Relaxed structures from a DFT study of Al on Hf's site in a stack of monoclinic HfO2(001) between Ti3AlC(001) electrodes

They can include metastable forms and reference structures, such as a clean host or a free molecule. Learned potentials proposed many of the starting structures, and made any amorphous part.

A periodic cell (Al25C16Hf59O120Ti56, net moment 0.5 μB), relaxed in r2SCAN:
276
Lattice="11.465 0 0 0.1213 11.555 0 -0.1703 -0.0264 27.0617" pbc="T T T"
Al 5.266 0.041 0.01
Ti 5.622 3.127 0.003
Ti 2.599 6.078 0.041
Al 8.375 8.841 0.022
Al 11.006 0.041 0.059
Al 8.286 3.097 0.226
Al 5.439 5.797 0.213
Al 2.542 8.818 0.174
Ti 1.077 1.591 1.831
Ti 6.87 10.229 1.833
Ti 3.909 1.58 1.858
Ti 1.108 4.435 1.881
Ti 9.726 7.318 1.933
C 2.462 0.127 1.961
C 8.206 0.114 2.024
Ti 6.754 1.533 2.016
C 11.108 3.004 2.046
Ti 3.923 4.411 2.033
Ti 1.076 7.289 2.046
Ti 6.907 7.374 1.986
C 5.431 8.771 1.989
C 11.17 8.778 2.012
Ti 4.039 10.245 2.007
Ti 9.715 10.199 1.979
Ti 9.671 1.547 2.053
C 5.375 3.005 2.094
Ti 9.733 4.487 2.13
C 2.539 5.887 2.107
C 8.28 5.892 2.074
Ti 4.009 7.309 2.128
Ti 1.129 10.242 2.075
Ti 6.825 4.462 2.229
Ti 8.12 0.033 4.099
Al 5.337 0.112 4.111
Al 11.074 0.136 4.082
Ti 2.535 0.228 4.065
Al 2.509 2.998 4.126
Ti 11.229 3.054 4.14
Ti 11.086 8.697 4.109
Al 2.579 8.768 4.103
Al 8.296 8.774 4.117
Ti 5.531 8.856 4.099
Ti 5.279 2.914 4.18
Al 8.249 2.984 4.159
Ti 2.458 5.778 4.18
Al 5.405 5.897 4.178
Al 11.141 5.888 4.17
Ti 8.335 5.985 4.209
Ti 1.148 10.223 6.016
Ti 9.67 1.535 6.13
C 2.479 0.115 6.16
C 8.21 0.104 6.178
C 11.101 3 6.236
Ti 6.834 4.436 6.201
Ti 3.989 7.338 6.16
C 5.438 8.779 6.181
C 11.161 8.777 6.216
Ti 9.709 10.178 6.155
Ti 4.067 10.275 6.204
Ti 6.733 1.481 6.285
Ti 1.115 1.609 6.261
C 5.389 2.989 6.282
Ti 3.915 4.407 6.282
Ti 9.729 4.483 6.261
C 2.539 5.897 6.285
Ti 1.069 7.293 6.283
Ti 6.903 7.374 6.303
Ti 3.926 1.547 6.394
C 8.266 5.895 6.375
Ti 9.708 7.345 6.418
Ti 6.882 10.217 6.359
Ti 1.092 4.445 6.454
Al 11.068 0.031 8.005
Al 2.568 8.886 8.021
Al 8.269 2.903 8.058
Al 5.393 5.872 8.129
Ti 2.269 -0.009 8.271
Ti 8.314 0.157 8.274
Al 2.57 3.069 8.289
Al 11.085 5.88 8.274
Ti 5.374 8.623 8.268
Ti 11.32 8.954 8.342
Al 5.322 0.072 8.352
Ti 11.101 2.733 8.36
Ti 5.327 3.195 8.366
Ti 2.653 6.166 8.43
Al 8.397 8.951 8.382
Ti 8.247 5.48 8.544
O 3.513 3.206 9.914
O 2.45 0.651 10.045
O 8.228 1.144 10.015
O 10.341 5.88 9.977
O 5.762 8.318 10.133
O 0.185 2.368 10.312
O 11.333 8.551 10.25
O 5.332 11.497 10.305
O 7.561 4.886 10.513
O 2.582 6.746 10.456
Hf 10.97 4.157 10.944
Hf 6.421 6.482 10.898
Hf 1.852 8.552 10.897
Hf 4.043 1.545 10.994
Hf 7.768 2.883 11.141
Hf 0.772 0.631 11.222
Hf 3.216 4.958 11.204
Hf 8.768 11.195 11.236
O 5.774 2.598 11.432
Hf 10.184 7.385 11.402
Hf 5.502 9.8 11.423
O 10.632 11.288 11.508
O 8.155 7.312 11.61
O 1.253 4.69 11.725
O 3.548 9.422 11.683
O 9.563 3.317 12.07
O 5.095 5.418 12.099
O 7.413 10.04 12.315
O 0.623 7.645 12.428
O 2.782 0.786 12.455
O 7.884 1.033 12.522
O 3.533 3.201 12.54
O 1.319 10.181 12.514
O 10.455 5.643 12.618
O 5.868 7.868 12.651
O 0.494 1.688 12.975
O 9.75 8.693 13.013
O 7.352 3.879 13.066
O 2.883 6.064 13.134
O 5.136 10.862 13.185
Hf 5.419 3.552 13.429
Hf 7.749 8.189 13.521
Hf 3.133 10.467 13.535
Hf 0.895 5.841 13.564
Hf 9.106 4.487 13.838
Hf 2.306 2.248 13.931
Hf 4.559 6.844 13.915
Hf 0.028 9.239 13.907
Hf 6.854 0.016 13.959
Al 10.897 1.318 14.309
O 5.764 1.748 14.264
O 8.221 6.345 14.252
O 3.602 8.618 14.3
O 1.292 3.987 14.362
O 10.654 11.15 14.401
O 10.009 2.784 14.832
O 5.448 5.134 14.84
O 0.897 7.48 14.949
O 7.801 9.784 14.912
O 3.055 0.563 15.008
O 3.846 3.103 15.188
O 10.82 5.397 15.206
O 6.273 7.713 15.21
O 1.694 10.025 15.189
O 8.328 0.743 15.321
O 0.811 1.71 15.537
O 8.099 4.226 15.696
O 10.38 8.867 15.689
O 3.543 6.543 15.797
O 5.853 11.194 15.811
Hf 4.776 1.405 16.145
Hf 7.169 6.028 16.111
Hf 9.449 10.676 16.147
Hf 0.199 3.765 16.154
Hf 2.587 8.322 16.151
Hf 8.502 2.412 16.523
Hf 10.88 7.082 16.548
Hf 1.629 0.052 16.613
Hf 3.975 4.715 16.555
Hf 6.314 9.364 16.557
O 6.499 2.174 16.908
O 1.958 4.384 16.933
O 4.305 9.081 16.928
O 8.878 6.725 16.951
O 11.21 11.273 17.013
O 10.399 2.712 17.472
O 5.869 5.02 17.501
O 1.312 7.317 17.542
O 8.205 9.646 17.543
O 3.523 0.377 17.568
O 8.837 0.559 17.829
O 4.242 2.844 17.786
O 11.17 5.183 17.809
O 6.616 7.476 17.815
O 2.045 9.792 17.84
O 1.252 1.208 18.32
O 8.146 3.492 18.355
O 3.609 5.694 18.427
O 10.509 8.124 18.364
O 5.946 10.334 18.433
Hf 6.149 3.151 18.743
Hf 10.713 0.828 18.762
Hf 1.598 5.44 18.778
Hf 8.494 7.781 18.785
Hf 3.955 10.065 18.801
Hf 3.003 1.817 19.191
Hf 9.865 4.173 19.158
Hf 5.347 6.463 19.188
Hf 0.768 8.755 19.215
Hf 7.686 11.078 19.194
O 6.628 1.337 19.541
O 2.022 3.594 19.54
O 4.35 8.224 19.554
O 9.048 6.028 19.672
O 11.399 10.611 19.656
O 10.76 2.504 20.046
O 1.663 7.076 20.14
O 3.893 0.136 20.158
O 6.268 4.775 20.165
O 8.581 9.4 20.169
O 9.259 0.396 20.392
O 4.682 2.734 20.358
O 7.015 7.349 20.423
O 0.135 5.022 20.455
O 2.467 9.633 20.547
O 8.782 3.847 20.953
O 11.14 8.412 21.012
O 6.64 10.798 21.02
O 1.928 1.46 21.05
O 4.349 6.162 21.057
Hf 5.53 1.006 21.346
Hf 0.995 3.302 21.352
Hf 7.917 5.655 21.443
Hf 3.402 7.936 21.446
Hf 10.297 10.288 21.421
Hf 9.234 2.045 21.73
Hf 4.847 4.322 21.803
Hf 0.228 6.636 21.826
Hf 7.103 8.99 21.84
Hf 2.459 11.222 21.928
O 2.797 3.921 22.139
O 7.279 1.63 22.233
O 5.091 8.725 22.218
O 0.512 10.878 22.413
O 11.129 2.267 22.516
O 9.726 5.962 22.506
O 2.098 6.852 22.675
O 4.233 0.031 22.786
O 6.674 4.639 22.833
O 9.064 9.223 22.774
O 5.034 2.451 22.899
O 9.559 0.227 22.958
O 7.425 7.193 22.979
O 0.53 4.724 23.14
O 2.842 9.335 23.298
O 8.852 3.145 23.578
O 11.319 7.762 23.61
O 4.424 5.312 23.672
O 6.775 10.074 23.682
O 1.934 0.728 23.859
Hf 2.474 4.874 23.936
Hf -0.073 0.848 23.988
Hf 6.969 2.537 24.092
Hf 9.312 7.378 24.059
Hf 4.794 9.784 24.12
Hf 3.768 1.59 24.325
Hf 10.29 4.309 24.294
Hf 6.134 6.169 24.433
Hf 8.64 10.668 24.384
Hf 1.607 8.146 24.502
O 5.332 7.974 24.875
O 7.612 0.813 24.965
O 2.647 3.206 25.034
O 8.181 5.951 25.009
O 11.121 2.606 25.057
O 2.239 6.399 25.18
O 5.346 2.376 25.314
O 10.558 11.232 25.326
O 9.04 8.855 25.424
O 4.286 11.457 25.415
Ti 5.169 8.494 26.906
Ti 2.523 11.44 26.931
Ti 7.913 0.375 26.989
Al 2.407 3.038 26.955
Ti 10.868 3.025 26.963
Ti 7.988 5.683 26.978
Al 10.889 5.822 26.954
Ti 11.027 8.732 26.974

A periodic cell (Al25C16Hf59O120Ti56, net moment 0.5 μB), relaxed in r2SCAN:
276
Lattice="11.465 0 0 0.1213 11.555 0 -0.1703 -0.0264 27.0617" pbc="T T T"
Al 5.27 0.048 0.014
Ti 5.621 3.131 0.002
Ti 2.598 6.081 0.041
Al 8.377 8.849 0.023
Al 11.006 0.047 0.064
Al 8.287 3.103 0.23
Al 5.44 5.803 0.216
Al 2.54 8.824 0.172
Ti 1.077 1.598 1.833
Ti 6.873 10.236 1.841
Ti 3.909 1.589 1.859
Ti 1.11 4.441 1.881
Ti 9.723 7.329 1.935
C 2.462 0.134 1.963
C 8.206 0.122 2.04
Ti 6.754 1.539 2.021
C 11.109 3.011 2.05
Ti 3.924 4.419 2.033
Ti 1.074 7.295 2.047
Ti 6.906 7.382 1.988
C 5.431 8.779 1.994
C 11.169 8.786 2.014
Ti 9.716 10.209 1.985
Ti 4.041 10.254 2.01
Ti 9.671 1.555 2.059
C 5.376 3.013 2.093
Ti 9.736 4.497 2.134
C 2.539 5.895 2.108
C 8.281 5.9 2.079
Ti 4.006 7.319 2.129
Ti 1.13 10.249 2.074
Ti 6.828 4.468 2.235
Ti 8.122 0.043 4.12
Al 5.338 0.12 4.119
Al 11.073 0.144 4.09
Ti 2.532 0.234 4.067
Al 2.509 3.008 4.129
Ti 11.229 3.061 4.145
Ti 11.085 8.711 4.113
Al 2.577 8.778 4.107
Al 8.297 8.789 4.126
Ti 5.532 8.867 4.103
Ti 5.282 2.922 4.178
Al 8.251 2.993 4.164
Ti 2.459 5.789 4.182
Al 5.405 5.909 4.179
Al 11.144 5.9 4.172
Ti 8.337 6.001 4.211
Ti 1.146 10.233 6.03
Ti 9.666 1.552 6.138
C 2.476 0.125 6.162
C 8.212 0.12 6.217
C 11.103 3.011 6.241
Ti 6.84 4.449 6.194
Ti 3.989 7.35 6.161
C 5.439 8.793 6.183
C 11.162 8.792 6.218
Ti 9.709 10.197 6.177
Ti 4.065 10.284 6.207
Ti 6.731 1.491 6.294
Ti 1.106 1.612 6.269
C 5.39 3.002 6.274
Ti 3.921 4.421 6.282
Ti 9.741 4.505 6.257
C 2.54 5.909 6.291
Ti 1.067 7.301 6.288
Ti 6.903 7.389 6.306
Ti 3.921 1.56 6.384
C 8.27 5.912 6.372
Ti 9.702 7.372 6.42
Ti 6.887 10.227 6.382
Ti 1.105 4.443 6.458
Al 11.05 0.044 8.036
Al 2.572 8.894 8.034
Al 8.275 2.954 8.052
Al 5.398 5.881 8.12
Ti 2.268 0.01 8.274
Al 5.3 0.078 8.344
Ti 8.28 0.221 8.335
Al 2.595 3.068 8.305
Al 11.089 5.887 8.265
Ti 5.375 8.625 8.268
Ti 11.327 8.959 8.346
Ti 11.1 2.749 8.367
Ti 5.343 3.199 8.351
Ti 2.659 6.163 8.442
Al 8.409 8.981 8.421
Ti 8.275 5.54 8.53
O 3.6 3.192 9.922
O 10.292 5.874 9.948
O 2.471 0.707 10.029
O 5.768 8.33 10.133
O 8.111 1.008 10.23
O 11.331 8.536 10.243
O 0.196 2.373 10.329
O 5.282 11.504 10.271
O 7.539 4.901 10.468
O 2.59 6.734 10.466
Hf 10.957 4.163 10.932
Hf 6.384 6.497 10.899
Hf 1.84 8.535 10.925
Hf 4.033 1.543 11.058
Hf 7.763 2.948 11.066
Hf 0.804 0.657 11.238
Hf 3.205 4.936 11.222
Hf 8.872 11.009 11.224
Hf 10.162 7.374 11.383
Hf 5.478 9.833 11.4
O 5.835 2.473 11.513
O 10.721 11.221 11.515
O 8.128 7.285 11.612
O 1.24 4.683 11.707
O 3.549 9.409 11.671
O 9.559 3.258 12.044
O 5.088 5.392 12.089
O 7.366 10.088 12.311
O 2.668 0.784 12.449
O 0.578 7.613 12.417
O 1.335 10.106 12.527
O 3.529 3.155 12.553
O 10.423 5.614 12.59
O 5.853 7.861 12.649
O 8.489 0.827 12.849
O 9.712 8.737 12.938
O 7.356 3.877 13.022
O 0.322 1.574 13.053
O 2.869 6.048 13.138
O 5.113 10.937 13.129
Hf 5.408 3.516 13.447
Hf 7.732 8.16 13.518
Hf 3.125 10.45 13.541
Hf 0.866 5.838 13.562
Al 10.112 1.176 13.692
Hf 9.097 4.462 13.845
Hf 4.547 6.831 13.923
Hf 11.463 9.243 13.907
Hf 2.161 2.194 13.968
Hf 7.004 11.523 13.987
O 5.865 1.739 14.272
O 1.251 3.975 14.307
O 8.225 6.34 14.255
O 3.609 8.618 14.303
O 10.569 11.078 14.37
O 9.931 2.688 14.766
O 5.448 5.121 14.832
O 0.898 7.455 14.947
O 7.793 9.75 14.904
O 3.086 0.506 14.969
O 3.871 3.075 15.158
O 10.798 5.366 15.181
O 6.267 7.692 15.207
O 1.672 10.013 15.194
O 8.31 0.688 15.388
O 8.087 4.208 15.689
O 10.365 8.819 15.68
O 1.122 1.876 15.767
O 3.556 6.542 15.8
O 5.857 11.164 15.768
Hf 4.776 1.394 16.121
Hf 0.222 3.706 16.135
Hf 7.165 6.011 16.114
Hf 2.578 8.319 16.155
Hf 9.488 10.651 16.16
Hf 8.517 2.388 16.519
Hf 3.971 4.695 16.539
Hf 10.882 7.034 16.542
Hf 1.636 0.078 16.594
Hf 6.318 9.343 16.557
O 6.501 2.142 16.916
O 1.952 4.44 16.897
O 4.31 9.068 16.924
O 8.876 6.695 16.957
O 11.229 11.286 16.993
O 10.405 2.691 17.46
O 5.87 5.005 17.496
O 1.31 7.301 17.539
O 8.209 9.624 17.542
O 3.54 0.371 17.553
O 4.238 2.837 17.772
O 11.168 5.163 17.806
O 6.617 7.463 17.813
O 2.057 9.763 17.846
O 8.852 0.537 17.851
O 8.151 3.484 18.346
O 1.271 1.106 18.409
O 3.615 5.673 18.429
O 10.511 8.102 18.357
O 5.95 10.337 18.418
Hf 6.153 3.137 18.729
Hf 10.725 0.808 18.771
Hf 1.602 5.431 18.764
Hf 8.5 7.767 18.78
Hf 3.954 10.057 18.79
Hf 9.87 4.161 19.149
Hf 3.011 1.8 19.184
Hf 5.348 6.45 19.182
Hf 0.771 8.737 19.204
Hf 7.692 11.066 19.189
O 6.641 1.33 19.548
O 2.006 3.569 19.512
O 4.357 8.218 19.552
O 11.375 10.574 19.646
O 9.056 6.015 19.677
O 10.764 2.491 20.044
O 1.671 7.065 20.138
O 3.9 0.123 20.157
O 6.275 4.766 20.163
O 8.583 9.388 20.171
O 9.266 0.383 20.406
O 4.689 2.726 20.351
O 7.021 7.339 20.422
O 0.14 5.013 20.453
O 2.468 9.626 20.55
O 8.785 3.833 20.952
O 11.141 8.393 21.015
O 6.64 10.787 21.018
O 1.958 1.465 21.081
O 4.358 6.157 21.058
Hf 5.535 0.997 21.338
Hf 1.003 3.292 21.34
Hf 7.922 5.642 21.437
Hf 3.407 7.929 21.438
Hf 10.299 10.271 21.42
Hf 9.239 2.033 21.726
Hf 4.855 4.314 21.793
Hf 0.233 6.624 21.821
Hf 7.106 8.981 21.832
Hf 2.469 11.213 21.925
O 2.803 3.934 22.123
O 7.283 1.617 22.241
O 5.093 8.721 22.22
O 0.517 10.88 22.403
O 11.131 2.271 22.52
O 9.729 5.947 22.517
O 2.103 6.849 22.676
O 4.239 0.024 22.79
O 6.68 4.627 22.838
O 9.064 9.213 22.779
O 5.034 2.444 22.895
O 9.564 0.218 22.966
O 7.425 7.185 22.976
O 0.54 4.717 23.138
O 2.846 9.33 23.302
O 8.856 3.137 23.583
O 11.321 7.752 23.615
O 4.432 5.309 23.669
O 6.781 10.071 23.683
O 1.94 0.709 23.882
Hf 2.484 4.873 23.926
Hf -0.067 0.838 23.981
Hf 6.972 2.533 24.084
Hf 9.309 7.375 24.055
Hf 4.801 9.784 24.114
Hf 3.772 1.585 24.322
Hf 10.309 4.288 24.282
Hf 6.133 6.174 24.429
Hf 8.642 10.666 24.387
Hf 1.611 8.138 24.495
O 5.331 7.977 24.881
O 7.616 0.81 24.976
O 2.652 3.206 25.029
O 8.166 5.973 25.025
O 11.133 2.595 25.064
O 2.244 6.392 25.181
O 5.35 2.381 25.311
O 10.569 11.233 25.333
O 9.053 8.853 25.428
O 4.302 11.458 25.418
Ti 5.171 8.5 26.911
Ti 2.527 11.447 26.932
Ti 7.916 0.378 26.998
Al 2.408 3.042 26.951
Ti 10.87 3.027 26.966
Ti 7.987 5.692 26.985
Al 10.887 5.825 26.952
Ti 11.025 8.738 26.975

A periodic cell (Al25C16Hf59O120Ti56, net moment 0.4 μB), relaxed in r2SCAN:
276
Lattice="11.465 0 0 0.1213 11.555 0 -0.1703 -0.0264 27.0617" pbc="T T T"
Al 5.272 0.045 0.016
Ti 5.624 3.125 0.006
Ti 2.601 6.078 0.043
Al 8.38 8.845 0.025
Al 11.008 0.044 0.062
Al 8.292 3.102 0.233
Al 5.442 5.8 0.218
Al 2.545 8.821 0.172
Ti 1.081 1.593 1.837
Ti 6.877 10.232 1.845
Ti 3.914 1.584 1.865
Ti 1.114 4.437 1.887
Ti 9.728 7.324 1.939
C 2.467 0.13 1.968
C 8.211 0.118 2.045
Ti 6.759 1.536 2.025
Ti 3.929 4.415 2.039
Ti 1.078 7.292 2.049
Ti 6.91 7.377 1.994
C 5.435 8.775 1.998
C 11.173 8.782 2.018
Ti 4.044 10.25 2.014
Ti 9.72 10.205 1.988
Ti 9.676 1.55 2.062
C 5.38 3.009 2.099
C 11.114 3.007 2.054
Ti 9.74 4.492 2.136
C 2.543 5.891 2.111
C 8.285 5.896 2.083
Ti 4.01 7.315 2.133
Ti 1.133 10.245 2.074
Ti 6.832 4.463 2.238
Ti 8.128 0.04 4.127
Al 5.343 0.116 4.126
Al 11.078 0.138 4.095
Ti 2.535 0.227 4.074
Al 2.515 3.001 4.137
Ti 11.232 3.052 4.15
Ti 11.091 8.708 4.117
Al 2.58 8.776 4.114
Al 8.302 8.783 4.132
Ti 5.534 8.863 4.108
Ti 5.292 2.916 4.187
Al 8.258 2.986 4.172
Ti 2.465 5.786 4.186
Al 5.411 5.902 4.185
Al 11.148 5.893 4.177
Ti 8.342 5.99 4.218
Ti 1.143 10.235 6.048
Ti 9.677 1.538 6.149
C 2.482 0.119 6.17
C 8.217 0.111 6.229
C 11.109 3.003 6.247
Ti 6.849 4.438 6.21
Ti 3.994 7.345 6.168
C 5.445 8.786 6.19
C 11.166 8.782 6.222
Ti 9.719 10.194 6.186
Ti 4.07 10.278 6.215
Ti 6.741 1.485 6.31
Ti 1.107 1.601 6.282
C 5.397 2.993 6.287
Ti 3.93 4.417 6.287
Ti 9.744 4.492 6.269
C 2.547 5.902 6.294
Ti 1.074 7.297 6.291
Ti 6.906 7.377 6.307
Ti 3.928 1.554 6.391
C 8.275 5.901 6.383
Ti 9.707 7.362 6.418
Ti 6.893 10.219 6.391
Ti 1.112 4.436 6.461
Al 2.57 8.89 8.038
Al 11.047 0.042 8.084
Al 8.295 2.931 8.075
Al 5.404 5.876 8.126
Ti 2.277 0.003 8.279
Al 2.599 3.06 8.309
Al 11.097 5.881 8.267
Ti 5.384 8.617 8.277
Ti 11.321 8.963 8.35
Al 5.305 0.071 8.355
Ti 8.294 0.186 8.358
Ti 11.119 2.756 8.377
Ti 5.345 3.205 8.368
Ti 2.656 6.162 8.443
Al 8.413 8.947 8.418
Ti 8.279 5.528 8.543
O 3.608 3.204 9.917
O 10.301 5.873 9.949
O 2.476 0.724 10.02
O 5.754 8.298 10.144
O 8.043 0.9 10.248
O 0.269 2.401 10.319
O 11.295 8.578 10.261
O 5.264 11.482 10.276
O 7.549 4.838 10.481
O 2.567 6.738 10.458
Hf 10.959 4.152 10.941
Hf 6.404 6.457 10.898
Hf 1.816 8.541 10.908
Hf 4.051 1.549 11.045
Hf 7.784 2.857 11.107
Hf 3.202 4.946 11.225
Hf 0.851 0.683 11.276
Hf 8.887 10.949 11.256
Hf 10.154 7.366 11.383
Hf 5.446 9.809 11.404
O 5.836 2.473 11.511
O 8.131 7.256 11.628
O 1.237 4.699 11.711
O 3.504 9.402 11.679
O 10.46 0.136 11.788
O 9.603 3.181 12.067
O 5.09 5.39 12.088
O 7.333 10.086 12.287
O 2.715 0.79 12.443
O 0.552 7.64 12.43
O 3.539 3.176 12.55
O 1.26 10.189 12.471
O 10.417 5.602 12.587
O 5.852 7.86 12.653
O 8.334 0.879 12.84
O 9.69 8.867 12.822
O 7.371 3.856 13.024
O 0.433 1.67 13.076
O 2.866 6.072 13.124
O 5.084 10.897 13.14
Al 10.135 1.167 13.448
Hf 5.413 3.526 13.449
Hf 7.718 8.166 13.514
Hf 3.094 10.463 13.533
Hf 0.865 5.845 13.564
Hf 9.108 4.436 13.857
Hf 4.539 6.843 13.926
Hf 11.433 9.275 13.902
Hf 2.2 2.225 13.982
Hf 6.965 11.527 13.979
O 5.814 1.733 14.262
O 1.29 4.015 14.333
O 8.237 6.357 14.255
O 3.588 8.628 14.299
O 10.537 11.115 14.353
O 9.904 2.648 14.719
O 5.452 5.136 14.826
O 0.885 7.465 14.949
O 7.771 9.75 14.888
O 3.079 0.507 14.968
O 3.885 3.098 15.172
O 10.792 5.364 15.177
O 6.258 7.696 15.205
O 1.644 10.026 15.167
O 8.225 0.668 15.416
O 10.322 8.817 15.628
O 8.09 4.213 15.684
O 1.151 1.904 15.787
O 3.546 6.55 15.797
O 5.823 11.163 15.781
Hf 4.772 1.399 16.13
Hf 0.232 3.713 16.137
Hf 7.167 6.018 16.105
Hf 2.567 8.328 16.148
Hf 9.473 10.679 16.131
Hf 8.521 2.377 16.488
Hf 3.97 4.707 16.546
Hf 10.874 7.042 16.532
Hf 1.625 0.093 16.588
Hf 6.31 9.352 16.553
O 6.494 2.164 16.903
O 1.953 4.45 16.912
O 4.3 9.065 16.925
O 8.874 6.699 16.955
O 11.222 11.292 16.981
O 10.405 2.697 17.444
O 5.868 5.016 17.494
O 1.302 7.307 17.536
O 8.202 9.636 17.531
O 3.53 0.378 17.557
O 8.852 0.551 17.846
O 4.234 2.845 17.78
O 11.164 5.174 17.803
O 6.616 7.47 17.81
O 2.047 9.769 17.833
O 8.152 3.487 18.332
O 10.506 8.123 18.334
O 1.266 1.109 18.41
O 3.613 5.685 18.434
O 5.943 10.34 18.42
Hf 6.157 3.144 18.721
Hf 10.72 0.814 18.763
Hf 1.597 5.44 18.765
Hf 8.497 7.778 18.771
Hf 3.947 10.062 18.783
Hf 9.862 4.166 19.135
Hf 3.008 1.807 19.183
Hf 5.347 6.459 19.18
Hf 0.766 8.745 19.196
Hf 7.689 11.073 19.178
O 6.637 1.335 19.541
O 2.003 3.576 19.514
O 4.355 8.226 19.553
O 11.371 10.58 19.641
O 9.053 6.024 19.67
O 10.759 2.5 20.037
O 1.668 7.076 20.137
O 3.897 0.129 20.158
O 6.274 4.774 20.16
O 8.582 9.397 20.164
O 9.263 0.39 20.402
O 4.69 2.732 20.353
O 7.02 7.348 20.419
O 0.138 5.022 20.452
O 2.463 9.634 20.544
O 8.779 3.838 20.945
O 11.132 8.396 21.006
O 6.641 10.794 21.015
O 1.955 1.472 21.082
O 4.358 6.164 21.06
Hf 5.533 1.003 21.334
Hf 1 3.3 21.337
Hf 7.92 5.648 21.43
Hf 3.404 7.936 21.434
Hf 10.295 10.276 21.413
Hf 9.236 2.04 21.718
Hf 4.854 4.319 21.79
Hf 0.229 6.63 21.817
Hf 7.104 8.988 21.827
Hf 2.469 11.219 21.919
O 2.801 3.94 22.121
O 7.281 1.624 22.237
O 5.091 8.728 22.22
O 0.515 10.884 22.397
O 11.126 2.277 22.517
O 9.726 5.952 22.513
O 2.099 6.854 22.675
O 4.238 0.027 22.79
O 6.679 4.633 22.836
O 9.061 9.217 22.775
O 5.032 2.448 22.896
O 9.561 0.221 22.962
O 7.423 7.189 22.974
O 0.539 4.721 23.137
O 2.844 9.333 23.302
O 8.855 3.142 23.582
O 11.318 7.758 23.614
O 4.432 5.312 23.67
O 6.78 10.075 23.683
O 1.938 0.713 23.88
Hf 2.484 4.875 23.924
Hf -0.069 0.839 23.972
Hf 9.305 7.379 24.05
Hf 6.97 2.535 24.082
Hf 4.8 9.786 24.112
Hf 3.772 1.586 24.322
Hf 10.311 4.285 24.281
Hf 6.134 6.177 24.427
Hf 8.643 10.669 24.384
Hf 1.61 8.137 24.491
O 5.331 7.98 24.882
O 7.619 0.813 24.976
O 2.655 3.209 25.031
O 8.164 5.981 25.029
O 11.135 2.592 25.064
O 2.246 6.394 25.183
O 5.352 2.377 25.314
O 10.574 11.233 25.329
O 9.052 8.855 25.427
O 4.299 11.458 25.42
Ti 5.177 8.496 26.915
Ti 2.53 11.448 26.936
Ti 7.918 0.376 27
Al 2.412 3.04 26.955
Ti 10.877 3.022 26.968
Ti 7.986 5.695 26.988
Al 10.89 5.819 26.954
Ti 11.028 8.734 26.979
